Relaxed crystal structures

Sc10As3Te3 (P-62m), relaxed in r2SCAN:
{"group": "P-62m", "cell": {"a": 8.248, "c": 5.705}, "sites": [["Sc", "3f", 0.2513, 0, 0], ["Sc", "3g", 0.7467, 0, 0.5], ["Sc", "4h", "1/3", "2/3", 0.2439], ["As", "3f", 0.6207, 0, 0], ["Te", "3g", 0.3861, 0, 0.5]]}
